Relaxed structures from a DFT study of NEt3 adsorbed on TiN(111), with a full layer of O in the places of the next N, and H on one O in three

They can include metastable forms and reference structures, such as a clean host or a free molecule. Learned potentials proposed many of the starting structures, and made any amorphous part.

A slab (C6H19N37O24Ti48), relaxed in r2SCAN+rVV10 with the first 48 atoms held:
134
Lattice="10.3475 0 0 -5.1737 8.9612 0 0 0 31" pbc="T T F"
O 1.725 0 5
O 6.898 0 5
O -0.862 1.494 5
O 4.311 1.494 5
O 1.725 2.987 5
O 6.898 2.987 5
O -0.862 4.481 5
O 4.311 4.481 5
O -3.449 5.974 5
O 1.725 5.974 5
O -0.862 7.468 5
O 4.311 7.468 5
Ti 3.449 0 5.95
Ti 8.623 0 5.95
Ti 0.862 1.494 5.95
Ti 6.036 1.494 5.95
Ti -1.725 2.987 5.95
Ti 3.449 2.987 5.95
Ti 0.862 4.481 5.95
Ti 6.036 4.481 5.95
Ti -1.725 5.974 5.95
Ti 3.449 5.974 5.95
Ti -4.311 7.468 5.95
Ti 0.862 7.468 5.95
N 0 0 7.17
N 5.174 0 7.17
N 2.587 1.494 7.17
N 7.761 1.494 7.17
N 0 2.987 7.17
N 5.174 2.987 7.17
N -2.587 4.481 7.17
N 2.587 4.481 7.17
N 0 5.974 7.17
N 5.174 5.974 7.17
N -2.587 7.468 7.17
N 2.587 7.468 7.17
Ti 1.725 0 8.389
Ti 6.898 0 8.389
Ti -0.862 1.494 8.389
Ti 4.311 1.494 8.389
Ti 1.725 2.987 8.389
Ti 6.898 2.987 8.389
Ti -0.862 4.481 8.389
Ti 4.311 4.481 8.389
Ti -3.449 5.974 8.389
Ti 1.725 5.974 8.389
Ti -0.862 7.468 8.389
Ti 4.311 7.468 8.389
N 0.863 1.495 9.616
N 6.035 1.499 9.617
N -1.719 2.986 9.617
N 3.455 2.989 9.617
N 0.861 4.476 9.616
N 6.036 4.479 9.614
N -1.725 5.976 9.613
N 3.446 5.979 9.617
N -4.309 7.468 9.613
N 0.864 7.469 9.616
N -1.726 8.959 9.611
N 3.446 8.957 9.616
Ti 5.175 0.004 10.838
Ti 2.59 1.496 10.837
Ti 7.761 1.494 10.847
Ti -2.583 4.474 10.835
Ti 2.588 4.481 10.847
Ti 0.001 5.969 10.836
Ti 5.167 5.974 10.835
Ti 5.169 8.959 10.837
Ti 0.007 2.981 10.856
Ti 5.18 2.998 10.858
Ti -2.586 7.469 10.856
Ti 2.578 7.47 10.856
N -0.859 1.505 12.07
N 4.312 1.494 12.074
N 1.711 2.991 12.07
N 6.884 2.983 12.071
N -0.861 4.478 12.074
N 4.316 4.466 12.071
N -3.446 5.98 12.056
N 1.733 5.983 12.069
N -0.871 7.467 12.057
N 4.309 7.467 12.075
N -3.445 8.953 12.057
N 1.735 8.951 12.071
Ti 0.901 1.424 13.232
Ti 3.364 2.979 13.249
Ti 6.078 4.549 13.238
Ti 3.5 5.904 13.249
Ti 0.784 7.47 13.232
Ti 3.46 0.017 13.276
Ti 8.673 0.072 13.256
Ti 6.071 1.415 13.251
Ti 8.537 2.996 13.25
Ti 0.901 4.559 13.255
Ti -1.712 5.957 13.271
Ti 6.015 7.472 13.275
O 2.587 1.483 14.288
O 7.76 1.491 14.282
O -2.585 4.486 14.284
O 2.585 4.478 14.28
O -0.009 5.973 14.288
O 5.179 5.977 14.289
O -2.588 7.463 14.315
O -0.01 8.957 14.285
O 5.176 8.952 14.286
O 0.001 2.982 14.384
O 5.173 2.987 14.386
O 2.583 7.464 14.385
H 0.011 2.967 15.345
H 5.168 2.993 15.346
H 2.572 7.451 15.345
H -2.571 7.442 15.795
H 0.038 7.173 16.147
H 1.529 0.853 16.152
H 6.239 5.322 16.152
H 3.724 0.218 16.728
H -1.615 5.593 16.703
H 5.712 7.521 16.736
N -2.565 7.433 16.893
C 1.204 0.557 17.15
C 6.674 5.173 17.141
C -0.054 7.605 17.144
H 6.953 4.121 17.225
H 0.716 8.372 17.247
H 0.155 0.839 17.254
C -2.417 6.002 17.318
C -3.872 8.017 17.336
C -1.401 8.272 17.33
H 1.783 1.107 17.892
H 5.922 5.391 17.9
H 0.133 6.829 17.888
H -2.091 6.011 18.364
H -4.01 7.735 18.385
H -1.573 8.533 18.379

A slab (C6H19N37O24Ti48), relaxed in r2SCAN+rVV10 with the first 48 atoms held:
134
Lattice="10.3475 0 0 -5.1737 8.9612 0 0 0 31" pbc="T T F"
O 1.725 0 5
O 6.898 0 5
O -0.862 1.494 5
O 4.311 1.494 5
O 1.725 2.987 5
O 6.898 2.987 5
O -0.862 4.481 5
O 4.311 4.481 5
O -3.449 5.974 5
O 1.725 5.974 5
O -0.862 7.468 5
O 4.311 7.468 5
Ti 3.449 0 5.95
Ti 8.623 0 5.95
Ti 0.862 1.494 5.95
Ti 6.036 1.494 5.95
Ti -1.725 2.987 5.95
Ti 3.449 2.987 5.95
Ti 0.862 4.481 5.95
Ti 6.036 4.481 5.95
Ti -1.725 5.974 5.95
Ti 3.449 5.974 5.95
Ti -4.311 7.468 5.95
Ti 0.862 7.468 5.95
N 0 0 7.17
N 5.174 0 7.17
N 2.587 1.494 7.17
N 7.761 1.494 7.17
N 0 2.987 7.17
N 5.174 2.987 7.17
N -2.587 4.481 7.17
N 2.587 4.481 7.17
N 0 5.974 7.17
N 5.174 5.974 7.17
N -2.587 7.468 7.17
N 2.587 7.468 7.17
Ti 1.725 0 8.389
Ti 6.898 0 8.389
Ti -0.862 1.494 8.389
Ti 4.311 1.494 8.389
Ti 1.725 2.987 8.389
Ti 6.898 2.987 8.389
Ti -0.862 4.481 8.389
Ti 4.311 4.481 8.389
Ti -3.449 5.974 8.389
Ti 1.725 5.974 8.389
Ti -0.862 7.468 8.389
Ti 4.311 7.468 8.389
N 0.862 1.495 9.613
N 6.033 1.498 9.617
N -1.723 2.987 9.613
N 3.451 2.988 9.616
N 0.862 4.479 9.611
N 6.033 4.477 9.616
N -1.725 5.976 9.616
N 3.448 5.98 9.617
N -4.306 7.467 9.617
N 0.867 7.47 9.617
N -1.726 8.957 9.616
N 3.448 8.96 9.614
Ti 5.174 0 10.845
Ti 2.588 1.489 10.837
Ti 7.753 1.493 10.836
Ti 2.589 4.485 10.838
Ti 7.756 4.479 10.837
Ti 0.002 5.978 10.838
Ti 5.174 5.975 10.845
Ti -5.171 8.954 10.835
Ti 0.001 2.989 10.854
Ti 5.166 2.989 10.857
Ti -2.581 7.462 10.857
Ti 2.592 7.477 10.859
N -0.86 1.497 12.054
N 4.32 1.503 12.071
N 1.718 2.987 12.055
N 6.895 2.987 12.074
N -0.859 4.475 12.055
N 4.322 4.469 12.071
N -3.445 5.986 12.07
N 1.725 5.975 12.073
N -0.877 7.471 12.072
N 4.296 7.465 12.071
N 1.73 8.947 12.073
N -3.447 8.959 12.074
Ti 8.664 0.073 13.248
Ti 6.088 1.423 13.25
Ti 3.367 2.987 13.242
Ti -1.683 5.904 13.242
Ti 3.486 5.897 13.248
Ti 5.95 7.476 13.247
Ti 3.487 0.08 13.257
Ti 0.876 1.481 13.264
Ti 8.605 2.989 13.264
Ti 0.869 4.496 13.267
Ti 6.084 4.554 13.254
Ti 0.776 7.459 13.25
O -0.003 0.006 14.287
O 2.58 1.496 14.287
O 7.767 1.493 14.285
O -0.002 2.983 14.311
O -2.582 4.475 14.288
O 2.579 4.473 14.287
O -0.003 5.963 14.285
O 5.173 5.971 14.28
O -0.002 8.959 14.283
O 5.175 2.985 14.386
O -2.591 7.467 14.386
O 2.585 7.463 14.387
H 5.162 2.985 15.347
H -2.596 7.451 15.347
H 2.592 7.463 15.347
H -0.005 2.979 15.783
H 1.074 0.566 16.16
H 7.716 3.249 16.156
H 1.546 5.12 16.156
H 9.214 1.244 16.705
H 2.062 2.868 16.698
H -0.941 4.825 16.698
N -0.004 2.979 16.883
C 1.392 0.882 17.154
C 7.829 2.821 17.152
C 1.115 5.237 17.15
H 2.439 0.597 17.273
C -1.171 2.145 17.319
H 7.058 2.057 17.273
C 1.303 2.387 17.316
C -0.144 4.409 17.315
H 0.839 6.286 17.269
H 0.805 0.348 17.903
H 7.659 3.599 17.898
H 1.872 4.997 17.898
H -0.995 1.87 18.364
H 1.457 2.68 18.359
H -0.472 4.396 18.359

A slab (C6H19N37O24Ti48), relaxed in r2SCAN+rVV10 with the first 48 atoms held:
134
Lattice="10.3475 0 0 -5.1737 8.9612 0 0 0 31" pbc="T T F"
O 1.725 0 5
O 6.898 0 5
O -0.862 1.494 5
O 4.311 1.494 5
O 1.725 2.987 5
O 6.898 2.987 5
O -0.862 4.481 5
O 4.311 4.481 5
O -3.449 5.974 5
O 1.725 5.974 5
O -0.862 7.468 5
O 4.311 7.468 5
Ti 3.449 0 5.95
Ti 8.623 0 5.95
Ti 0.862 1.494 5.95
Ti 6.036 1.494 5.95
Ti -1.725 2.987 5.95
Ti 3.449 2.987 5.95
Ti 0.862 4.481 5.95
Ti 6.036 4.481 5.95
Ti -1.725 5.974 5.95
Ti 3.449 5.974 5.95
Ti -4.311 7.468 5.95
Ti 0.862 7.468 5.95
N 0 0 7.17
N 5.174 0 7.17
N 2.587 1.494 7.17
N 7.761 1.494 7.17
N 0 2.987 7.17
N 5.174 2.987 7.17
N -2.587 4.481 7.17
N 2.587 4.481 7.17
N 0 5.974 7.17
N 5.174 5.974 7.17
N -2.587 7.468 7.17
N 2.587 7.468 7.17
Ti 1.725 0 8.389
Ti 6.898 0 8.389
Ti -0.862 1.494 8.389
Ti 4.311 1.494 8.389
Ti 1.725 2.987 8.389
Ti 6.898 2.987 8.389
Ti -0.862 4.481 8.389
Ti 4.311 4.481 8.389
Ti -3.449 5.974 8.389
Ti 1.725 5.974 8.389
Ti -0.862 7.468 8.389
Ti 4.311 7.468 8.389
N 0.859 1.498 9.617
N 6.035 1.495 9.613
N -1.723 2.988 9.616
N 3.451 2.988 9.613
N 0.859 4.477 9.616
N 6.035 4.479 9.611
N -1.726 5.98 9.617
N 3.449 5.976 9.616
N -4.306 7.47 9.617
N 0.868 7.467 9.617
N -1.726 8.96 9.614
N 3.448 8.956 9.616
Ti 0 0 10.845
Ti 2.579 1.493 10.835
Ti 7.762 1.489 10.836
Ti -2.585 4.484 10.837
Ti 2.582 4.48 10.836
Ti -0.001 5.974 10.845
Ti 5.176 5.978 10.836
Ti 0.002 8.954 10.835
Ti -0.007 2.99 10.858
Ti 5.175 2.989 10.854
Ti -2.582 7.476 10.86
Ti 2.592 7.463 10.858
N -0.855 1.503 12.071
N 4.314 1.497 12.055
N 1.719 2.987 12.073
N 6.892 2.987 12.056
N -0.853 4.47 12.072
N 4.314 4.475 12.055
N -3.448 5.977 12.072
N 1.728 5.986 12.071
N -0.877 7.466 12.073
N 4.297 7.471 12.072
N -3.444 8.947 12.072
N 1.726 8.957 12.074
Ti 3.49 0.074 13.249
Ti 0.913 1.423 13.249
Ti 8.54 2.987 13.243
Ti -1.688 5.897 13.249
Ti 3.492 5.904 13.243
Ti 0.776 7.476 13.249
Ti 5.95 7.46 13.25
Ti 8.661 0.079 13.256
Ti 6.055 1.471 13.262
Ti 3.419 2.988 13.26
Ti 6.048 4.507 13.264
Ti 0.91 4.553 13.255
O 5.173 0.006 14.29
O 2.592 1.497 14.288
O 7.752 1.493 14.289
O 5.17 2.984 14.29
O 2.59 4.473 14.29
O 7.751 4.476 14.29
O -0.001 5.972 14.281
O 5.173 5.963 14.288
O 5.172 8.959 14.281
O -0.002 2.984 14.384
O -2.589 7.465 14.384
O 2.585 7.465 14.384
H -0.003 2.978 15.344
H -2.593 7.457 15.345
H 2.579 7.463 15.344
H 5.157 2.989 15.666
H 4.706 1.02 16.335
H 7.084 3.589 16.337
H 3.67 4.365 16.328
N 5.152 2.992 16.788
H 6.943 1.941 16.901
H 3.346 1.966 16.89
H 5.166 5.069 16.892
C 4.394 1.742 17.096
C 6.612 2.963 17.1
C 4.446 4.273 17.093
C 4.589 1.154 18.48
C 7.02 3.433 18.483
C 3.832 4.397 18.474
H 3.967 0.26 18.561
H 5.622 0.842 18.64
H 8.104 3.342 18.568
H 3.044 3.659 18.629
H 6.773 4.484 18.637
H 3.369 5.382 18.553
H 4.305 1.834 19.283
H 6.571 2.851 19.288
H 4.558 4.302 19.281

A slab (C6H19N37O24Ti48), relaxed in r2SCAN+rVV10 with the first 48 atoms held:
134
Lattice="10.3475 0 0 -5.1737 8.9612 0 0 0 31" pbc="T T F"
O 1.725 0 5
O 6.898 0 5
O -0.862 1.494 5
O 4.311 1.494 5
O 1.725 2.987 5
O 6.898 2.987 5
O -0.862 4.481 5
O 4.311 4.481 5
O -3.449 5.974 5
O 1.725 5.974 5
O -0.862 7.468 5
O 4.311 7.468 5
Ti 3.449 0 5.95
Ti 8.623 0 5.95
Ti 0.862 1.494 5.95
Ti 6.036 1.494 5.95
Ti -1.725 2.987 5.95
Ti 3.449 2.987 5.95
Ti 0.862 4.481 5.95
Ti 6.036 4.481 5.95
Ti -1.725 5.974 5.95
Ti 3.449 5.974 5.95
Ti -4.311 7.468 5.95
Ti 0.862 7.468 5.95
N 0 0 7.17
N 5.174 0 7.17
N 2.587 1.494 7.17
N 7.761 1.494 7.17
N 0 2.987 7.17
N 5.174 2.987 7.17
N -2.587 4.481 7.17
N 2.587 4.481 7.17
N 0 5.974 7.17
N 5.174 5.974 7.17
N -2.587 7.468 7.17
N 2.587 7.468 7.17
Ti 1.725 0 8.389
Ti 6.898 0 8.389
Ti -0.862 1.494 8.389
Ti 4.311 1.494 8.389
Ti 1.725 2.987 8.389
Ti 6.898 2.987 8.389
Ti -0.862 4.481 8.389
Ti 4.311 4.481 8.389
Ti -3.449 5.974 8.389
Ti 1.725 5.974 8.389
Ti -0.862 7.468 8.389
Ti 4.311 7.468 8.389
N 0.862 1.496 9.616
N 6.035 1.499 9.617
N -1.719 2.987 9.617
N 3.455 2.989 9.617
N 0.86 4.476 9.616
N 6.035 4.479 9.614
N -1.725 5.976 9.613
N 3.446 5.979 9.616
N -4.31 7.468 9.613
N 0.864 7.468 9.616
N -1.725 8.96 9.611
N 3.446 8.958 9.615
Ti 5.175 0.004 10.838
Ti 2.589 1.498 10.838
Ti 7.759 1.495 10.846
Ti 2.587 4.479 10.844
Ti 7.764 4.473 10.836
Ti 0 5.969 10.838
Ti 5.166 5.973 10.834
Ti 5.169 8.96 10.835
Ti 0.006 2.982 10.858
Ti 5.18 2.997 10.86
Ti -2.585 7.469 10.854
Ti 2.58 7.47 10.856
N -0.858 1.506 12.071
N 4.312 1.494 12.073
N 1.71 2.99 12.072
N 6.884 2.985 12.073
N -0.862 4.478 12.076
N 4.316 4.466 12.072
N -3.446 5.977 12.054
N 1.733 5.983 12.07
N -0.87 7.468 12.056
N 4.306 7.468 12.072
N 1.734 8.95 12.071
N -3.446 8.956 12.054
Ti 0.906 1.422 13.244
Ti 6.072 1.417 13.248
Ti 6.079 4.552 13.246
Ti 3.5 5.903 13.248
Ti 0.779 7.469 13.241
Ti 3.457 0.015 13.27
Ti 8.67 0.073 13.253
Ti 3.364 2.978 13.251
Ti 8.536 2.998 13.252
Ti 0.902 4.558 13.254
Ti -1.711 5.959 13.267
Ti 6.014 7.472 13.256
O 2.586 1.483 14.288
O 7.76 1.49 14.281
O -2.589 4.491 14.298
O 2.587 4.479 14.282
O -0.003 5.973 14.283
O 5.18 5.974 14.28
O -2.597 7.468 14.305
O -5.17 8.955 14.287
O -0.008 8.954 14.286
O -0.001 2.984 14.384
O 5.172 2.982 14.387
O 2.587 7.465 14.384
H 0.004 2.962 15.345
H 5.172 2.967 15.348
H 2.57 7.469 15.344
H -2.725 7.426 15.76
H 3.959 0.478 16.226
H 5.044 7.772 16.195
H -1.608 5.539 16.443
H 6.43 5.628 16.405
H -0.666 7.003 16.506
N -2.71 7.247 16.847
C -1.453 6.452 17.021
H 1.612 0.152 17.128
H 4.313 6.453 17.106
C 5.125 7.183 17.111
C 6.431 6.417 17.16
C 3.732 0.408 17.291
C -2.707 8.572 17.533
H 3.575 1.421 17.667
H -0.576 8.949 17.804
H 4.994 7.836 17.976
H 6.584 5.971 18.145
H -0.138 5.606 18.459
C -1.081 6.153 18.458
H -2.885 8.4 18.599
H -1.819 5.53 18.965
H -0.934 7.06 19.047

A slab (C6H19N37O24Ti48), relaxed in r2SCAN+rVV10 with the first 48 atoms held:
134
Lattice="10.3475 0 0 -5.1737 8.9612 0 0 0 31" pbc="T T F"
O 1.725 0 5
O 6.898 0 5
O -0.862 1.494 5
O 4.311 1.494 5
O 1.725 2.987 5
O 6.898 2.987 5
O -0.862 4.481 5
O 4.311 4.481 5
O -3.449 5.974 5
O 1.725 5.974 5
O -0.862 7.468 5
O 4.311 7.468 5
Ti 3.449 0 5.95
Ti 8.623 0 5.95
Ti 0.862 1.494 5.95
Ti 6.036 1.494 5.95
Ti -1.725 2.987 5.95
Ti 3.449 2.987 5.95
Ti 0.862 4.481 5.95
Ti 6.036 4.481 5.95
Ti -1.725 5.974 5.95
Ti 3.449 5.974 5.95
Ti -4.311 7.468 5.95
Ti 0.862 7.468 5.95
N 0 0 7.17
N 5.174 0 7.17
N 2.587 1.494 7.17
N 7.761 1.494 7.17
N 0 2.987 7.17
N 5.174 2.987 7.17
N -2.587 4.481 7.17
N 2.587 4.481 7.17
N 0 5.974 7.17
N 5.174 5.974 7.17
N -2.587 7.468 7.17
N 2.587 7.468 7.17
Ti 1.725 0 8.389
Ti 6.898 0 8.389
Ti -0.862 1.494 8.389
Ti 4.311 1.494 8.389
Ti 1.725 2.987 8.389
Ti 6.898 2.987 8.389
Ti -0.862 4.481 8.389
Ti 4.311 4.481 8.389
Ti -3.449 5.974 8.389
Ti 1.725 5.974 8.389
Ti -0.862 7.468 8.389
Ti 4.311 7.468 8.389
N 0.861 1.498 9.616
N 6.035 1.497 9.616
N -1.72 2.987 9.616
N 3.453 2.988 9.616
N 0.86 4.477 9.614
N 6.034 4.477 9.613
N -1.726 5.978 9.616
N 3.447 5.978 9.615
N -4.307 7.469 9.615
N 0.866 7.468 9.616
N -1.727 8.958 9.614
N 3.447 8.958 9.614
Ti -0.001 0 10.838
Ti 5.173 -0.001 10.838
Ti 2.586 1.493 10.839
Ti 7.76 1.493 10.839
Ti -2.586 4.48 10.838
Ti 2.586 4.479 10.838
Ti -0.001 5.973 10.839
Ti 5.173 5.974 10.836
Ti 0.001 2.989 10.858
Ti 5.175 2.989 10.856
Ti -2.585 7.47 10.857
Ti 2.587 7.47 10.857
N -0.858 1.501 12.07
N 4.316 1.502 12.069
N 1.712 2.988 12.071
N 6.887 2.986 12.068
N -0.856 4.47 12.071
N 4.317 4.469 12.067
N -3.443 5.982 12.066
N 1.728 5.982 12.067
N -0.876 7.468 12.07
N 4.299 7.469 12.067
N 1.731 8.95 12.07
N -3.442 8.952 12.068
Ti 3.487 5.906 13.244
Ti 5.958 7.47 13.244
Ti 3.49 0.071 13.258
Ti 8.664 0.07 13.261
Ti 0.903 1.424 13.251
Ti 6.077 1.424 13.251
Ti 3.369 2.988 13.254
Ti 8.542 2.987 13.251
Ti 6.077 4.548 13.251
Ti 0.903 4.552 13.258
Ti -1.684 5.905 13.254
Ti 0.781 7.469 13.251
O 2.585 1.49 14.274
O 7.759 1.49 14.275
O 2.586 4.481 14.275
O 7.755 4.478 14.275
O -0.001 5.971 14.275
O 5.172 5.971 14.26
O -0.002 8.959 14.273
O 5.174 8.956 14.275
O -0.002 2.984 14.386
O 5.175 2.981 14.379
O -2.588 7.469 14.379
O 2.581 7.463 14.379
H -0.005 2.978 15.348
H 5.188 2.975 15.344
H 2.569 7.446 15.344
H -2.597 7.478 15.344
H 4.392 4.746 16.304
H 6.617 5.905 16.306
H 4.501 7.253 16.305
H 6.358 3.433 17.115
H 2.38 6.205 17.111
H -3.578 8.265 17.114
C 4.592 4.701 17.39
C 6.554 6.102 17.391
C 4.36 7.101 17.39
H 4.863 2.572 17.514
H -2.084 7.401 17.515
H 2.38 7.93 17.512
C 5.442 3.48 17.709
C 2.877 6.975 17.706
C -3.16 7.449 17.709
H 3.625 4.578 17.879
H 7.145 5.326 17.881
N 5.169 5.968 17.852
H 4.736 8 17.88
H 5.727 3.464 18.763
H 2.72 6.734 18.76
H -3.29 7.704 18.763

A slab (C6H19N37O24Ti48), relaxed in r2SCAN+rVV10 with the first 48 atoms held:
134
Lattice="10.3475 0 0 -5.1737 8.9612 0 0 0 31" pbc="T T F"
O 1.725 0 5
O 6.898 0 5
O -0.862 1.494 5
O 4.311 1.494 5
O 1.725 2.987 5
O 6.898 2.987 5
O -0.862 4.481 5
O 4.311 4.481 5
O -3.449 5.974 5
O 1.725 5.974 5
O -0.862 7.468 5
O 4.311 7.468 5
Ti 3.449 0 5.95
Ti 8.623 0 5.95
Ti 0.862 1.494 5.95
Ti 6.036 1.494 5.95
Ti -1.725 2.987 5.95
Ti 3.449 2.987 5.95
Ti 0.862 4.481 5.95
Ti 6.036 4.481 5.95
Ti -1.725 5.974 5.95
Ti 3.449 5.974 5.95
Ti -4.311 7.468 5.95
Ti 0.862 7.468 5.95
N 0 0 7.17
N 5.174 0 7.17
N 2.587 1.494 7.17
N 7.761 1.494 7.17
N 0 2.987 7.17
N 5.174 2.987 7.17
N -2.587 4.481 7.17
N 2.587 4.481 7.17
N 0 5.974 7.17
N 5.174 5.974 7.17
N -2.587 7.468 7.17
N 2.587 7.468 7.17
Ti 1.725 0 8.389
Ti 6.898 0 8.389
Ti -0.862 1.494 8.389
Ti 4.311 1.494 8.389
Ti 1.725 2.987 8.389
Ti 6.898 2.987 8.389
Ti -0.862 4.481 8.389
Ti 4.311 4.481 8.389
Ti -3.449 5.974 8.389
Ti 1.725 5.974 8.389
Ti -0.862 7.468 8.389
Ti 4.311 7.468 8.389
N 0.862 1.495 9.616
N 6.035 1.499 9.617
N -1.72 2.987 9.617
N 3.455 2.989 9.617
N 0.861 4.476 9.616
N 6.035 4.479 9.614
N -1.725 5.976 9.614
N 3.446 5.979 9.617
N -4.31 7.467 9.613
N 0.864 7.468 9.616
N -1.726 8.959 9.611
N 3.445 8.957 9.615
Ti 5.174 0.004 10.838
Ti 2.59 1.497 10.836
Ti 7.76 1.493 10.845
Ti 2.587 4.48 10.847
Ti 7.763 4.474 10.837
Ti 0.001 5.969 10.836
Ti 5.166 5.973 10.836
Ti 5.167 8.96 10.835
Ti 0.007 2.982 10.855
Ti 5.18 2.997 10.859
Ti -2.586 7.469 10.855
Ti 2.579 7.469 10.857
N -0.86 1.505 12.068
N 4.312 1.494 12.074
N 1.71 2.991 12.07
N 6.883 2.984 12.072
N -0.861 4.478 12.074
N 4.318 4.467 12.074
N -3.446 5.978 12.057
N 1.733 5.983 12.07
N -0.871 7.468 12.058
N 4.307 7.467 12.074
N -3.443 8.955 12.055
N 1.735 8.95 12.07
Ti 0.901 1.424 13.231
Ti 6.072 1.416 13.249
Ti 3.364 2.979 13.248
Ti 8.537 2.994 13.248
Ti 6.078 4.554 13.249
Ti 0.783 7.469 13.235
Ti 3.462 0.019 13.281
Ti 8.672 0.072 13.255
Ti 0.901 4.559 13.255
Ti 3.501 5.904 13.252
Ti -1.71 5.959 13.271
Ti 6.013 7.47 13.26
O 2.585 1.483 14.288
O 7.761 1.489 14.281
O -2.586 4.481 14.283
O 2.584 4.477 14.281
O -0.008 5.972 14.287
O 5.182 5.979 14.298
O -2.59 7.472 14.31
O -0.008 8.955 14.288
O 5.176 8.953 14.281
O 0 2.983 14.383
O 5.171 2.983 14.385
O 2.583 7.464 14.386
H 0.01 2.978 15.344
H 5.157 2.965 15.346
H 2.549 7.453 15.346
H -2.735 7.537 15.767
H 1.492 0.964 16.2
H -0.27 7.209 16.204
H 6.519 5.626 16.418
H 5.446 7.672 16.429
H -2.094 5.524 16.509
N -2.892 7.422 16.851
C -2.968 5.936 17.012
C 0.999 0.617 17.11
H -0.034 0.971 17.084
H 3.482 0.12 17.159
C -4.205 8.065 17.172
C -0.421 7.362 17.274
C -1.736 8.062 17.544
H 0.388 7.995 17.641
H -0.349 6.396 17.776
H 1.491 1.058 17.98
H 5.84 7.72 18.163
H 7.274 4.364 18.44
C -3.062 5.455 18.446
H -1.967 8.111 18.613
H 6.374 5.786 18.944
H -2.208 5.77 19.046

A slab (C6H19N37O24Ti48), relaxed in rev-vdW-DF2 with the first 48 atoms held:
134
Lattice="10.362 0 0 -5.181 8.9737 0 0 0 31.0434" pbc="T T F"
O 1.727 0 5.007
O 6.908 0 5.007
O -0.863 1.496 5.007
O 4.317 1.496 5.007
O 1.727 2.991 5.007
O 6.908 2.991 5.007
O -0.863 4.487 5.007
O 4.317 4.487 5.007
O -3.454 5.982 5.007
O 1.727 5.982 5.007
O -0.863 7.479 5.007
O 4.317 7.479 5.007
Ti 3.454 0 5.958
Ti 8.635 0 5.958
Ti 0.863 1.496 5.958
Ti 6.045 1.496 5.958
Ti -1.727 2.991 5.958
Ti 3.454 2.991 5.958
Ti 0.863 4.487 5.958
Ti 6.045 4.487 5.958
Ti -1.727 5.982 5.958
Ti 3.454 5.982 5.958
Ti -4.317 7.479 5.958
Ti 0.863 7.479 5.958
N 0 0 7.18
N 5.181 0 7.18
N 2.591 1.496 7.18
N 7.772 1.496 7.18
N 0 2.991 7.18
N 5.181 2.991 7.18
N -2.591 4.487 7.18
N 2.591 4.487 7.18
N 0 5.982 7.18
N 5.181 5.982 7.18
N -2.591 7.479 7.18
N 2.591 7.479 7.18
Ti 1.727 0 8.401
Ti 6.908 0 8.401
Ti -0.863 1.496 8.401
Ti 4.317 1.496 8.401
Ti 1.727 2.991 8.401
Ti 6.908 2.991 8.401
Ti -0.863 4.487 8.401
Ti 4.317 4.487 8.401
Ti -3.454 5.982 8.401
Ti 1.727 5.982 8.401
Ti -0.863 7.479 8.401
Ti 4.317 7.479 8.401
N 0.861 1.5 9.628
N 6.043 1.5 9.629
N -1.723 2.992 9.629
N 3.458 2.992 9.628
N 0.861 4.484 9.627
N 6.043 4.484 9.627
N -1.728 5.986 9.629
N 3.453 5.987 9.629
N -4.313 7.479 9.629
N 0.868 7.479 9.629
N -1.729 8.97 9.627
N 3.451 8.97 9.627
Ti 2.589 1.495 10.849
Ti 7.772 1.495 10.854
Ti 0.001 2.993 10.871
Ti 5.183 2.994 10.871
Ti -2.59 4.487 10.854
Ti 2.59 4.487 10.851
Ti -0.001 5.983 10.854
Ti 5.18 5.982 10.854
Ti -2.589 7.479 10.872
Ti 2.592 7.481 10.873
Ti 0.001 8.973 10.852
Ti 5.18 8.973 10.852
N -0.86 1.504 12.083
N 4.323 1.503 12.079
N 1.714 2.992 12.08
N 6.896 2.992 12.084
N -0.858 4.476 12.086
N 4.325 4.478 12.082
N -3.449 5.991 12.085
N 1.732 5.991 12.083
N -0.876 7.477 12.085
N 4.305 7.479 12.086
N -3.449 8.962 12.082
N 1.734 8.962 12.085
Ti 3.496 0.068 13.269
Ti 8.676 0.071 13.275
Ti 0.901 1.427 13.263
Ti 6.085 1.427 13.265
Ti 3.377 2.994 13.255
Ti 8.555 2.991 13.271
Ti 0.903 4.557 13.273
Ti 6.086 4.557 13.277
Ti -1.687 5.913 13.272
Ti 3.494 5.912 13.269
Ti 0.783 7.479 13.269
Ti 5.965 7.478 13.27
O 0.001 0 14.301
O 5.176 -0.001 14.301
O 2.587 1.49 14.286
O 7.768 1.492 14.301
O 2.588 4.483 14.295
O 7.77 4.483 14.301
O 0 5.979 14.302
O 5.179 5.979 14.301
O 0.001 2.987 14.41
O 5.179 2.988 14.396
O -2.592 7.476 14.405
O 2.589 7.475 14.411
H 0.009 2.988 15.384
H 5.18 2.956 15.371
H -2.59 7.5 15.38
H 2.59 7.474 15.384
H 2.89 2.594 16.268
H 2.098 0.426 16.64
H 5.083 1.572 16.794
H -1.474 8.688 16.929
H 1.056 4.15 17.024
H 5.547 4.08 17.113
H 3.435 4.021 17.163
C 2.901 3.066 17.273
C -2.425 8.968 17.41
H 0.814 2.488 17.638
H 6.922 3.071 17.584
C 1.467 3.374 17.69
C 5.029 2.044 17.807
C 5.879 3.314 17.833
H -2.901 8.053 17.799
N 3.646 2.246 18.236
H 5.481 1.309 18.494
C 2.989 0.98 18.57
H 1.427 3.761 18.72
H 5.849 3.771 18.833
H 2.024 1.21 19.048
H 3.606 0.493 19.343
